Relaxed structures from a DFT study of these cases:
- solid Ru(C18H24) (C18H24 has SMILES CC(C)C(c1ccc[cH-]1)C([c-]1cccc1)C(C)C); molecular crystal, 2 formula units per primitive cell
- gaseous Ru(C18H24) (C18H24 has SMILES CC(C)C(c1ccc[cH-]1)C([c-]1cccc1)C(C)C); 2 formula units per primitive cell

They can include metastable forms, forms that only their symmetry keeps from distorting, and reference structures, such as a clean host or a free molecule. Many lattices were held, and may come from another functional.

The crystal (Ru(C18H24)), relaxed in rev-vdW-DF2 with the lattice free:
{"group": "P2_1", "cell": {"a": 7.981, "b": 10.477, "c": 8.615, "beta": 93.02}, "sites": [["C", "2a", 0.0041, 0.4837, 0.4801], ["C", "2a", 0.0097, 0.9703, 0.124], ["C", "2a", 0.0192, 0.9417, 0.6789], ["C", "2a", 0.0985, 0.3412, 0.2964], ["C", "2a", 0.1195, 0.2553, 0.8406], ["C", "2a", 0.1415, 0.4115, 0.5544], ["C", "2a", 0.1536, 0.3987, 0.8518], ["C", "2a", 0.1952, 0.3211, 0.4397], ["C", "2a", 0.242, 0.4435, 0.7059], ["C", "2a", 0.2921, 0.7147, 0.4413], ["C", "2a", 0.2951, 0.5878, 0.7065], ["C", "2a", 0.3604, 0.6967, 0.2919], ["C", "2a", 0.3673, 0.6227, 0.55], ["C", "2a", 0.4082, 0.6276, 0.8495], ["C", "2a", 0.4195, 0.0635, 0.1464], ["C", "2a", 0.4282, 0.7729, 0.8558], ["C", "2a", 0.4816, 0.5956, 0.3062], ["C", "2a", 0.4891, 0.5515, 0.465], ["H", "2a", 0.0098, 0.574, 0.8883], ["H", "2a", 0.0311, 0.2323, 0.7419], ["H", "2a", 0.0631, 0.2193, 0.9461], ["H", "2a", 0.0648, 0.0611, 0.4677], ["H", "2a", 0.067, 0.9365, 0.0179], ["H", "2a", 0.1012, 0.954, 0.2224], ["H", "2a", 0.1114, 0.288, 0.1892], ["H", "2a", 0.1133, 0.9787, 0.7632], ["H", "2a", 0.1785, 0.6449, 0.7107], ["H", "2a", 0.1938, 0.7822, 0.4688], ["H", "2a", 0.2362, 0.2016, 0.8246], ["H", "2a", 0.2399, 0.416, 0.9545], ["H", "2a", 0.2982, 0.2535, 0.4592], ["H", "2a", 0.3055, 0.8207, 0.8622], ["H", "2a", 0.3268, 0.751, 0.1871], ["H", "2a", 0.3436, 0.5977, 0.9542], ["H", "2a", 0.3455, 0.0889, 0.0393], ["H", "2a", 0.3474, 0.0953, 0.2451], ["H", "2a", 0.3585, 0.3862, 0.7017], ["H", "2a", 0.4283, 0.9586, 0.1512], ["H", "2a", 0.4324, 0.9735, 0.4892], ["H", "2a", 0.4427, 0.0593, 0.7855], ["H", "2a", 0.4886, 0.8095, 0.7523], ["H", "2a", 0.492, 0.302, 0.0418], ["Ru", "2a", 0.2375, 0.5185, 0.376]]}

A free molecule (18 C, 24 H and 1 Ru atoms), relaxed in rev-vdW-DF2:
43
pbc="F F F"
H 2.798 0.133 -3.44
H 1.856 1.507 -2.807
H 1.018 0.1 -3.504
H 1.062 -2.166 -2.237
H 1.933 -2.298 -0.686
H 2.835 -2.073 -2.199
H 2.554 -0.539 3.587
H 1.452 -1.758 2.898
H 0.799 -0.238 3.554
H 1.253 1.991 2.301
H 2.217 1.983 0.8
H 2.991 1.631 2.359
H 2.74 0.073 -0.96
H 2.641 -0.481 1.107
H 0.702 1.327 -0.654
H 0.457 -1.414 0.685
H -3.65 -1.608 -2.085
H -3.744 1.061 -2.578
H -3.475 2.148 1.889
H -3.996 -0.474 2.365
H -1.167 -2.218 -1.208
H -1.305 2.1 -2.005
H -0.884 2.374 1.152
H -1.714 -1.871 1.922
C 1.882 0.409 -2.894
C 1.919 -1.784 -1.66
C 1.638 -0.676 2.99
C 2.073 1.481 1.77
C 1.844 -0.261 -1.516
C 1.777 -0.014 1.616
C 0.609 0.226 -0.721
C 0.528 -0.312 0.752
C -2.84 -0.899 -1.936
C -2.888 0.508 -2.201
C -2.773 1.324 1.782
C -3.047 -0.058 2.038
C -1.508 -1.226 -1.496
C -1.591 1.052 -1.922
C -1.386 1.445 1.417
C -1.834 -0.793 1.828
C -0.722 -0.008 -1.448
C -0.791 0.122 1.406
Ru -2.263 0.172 -0.062
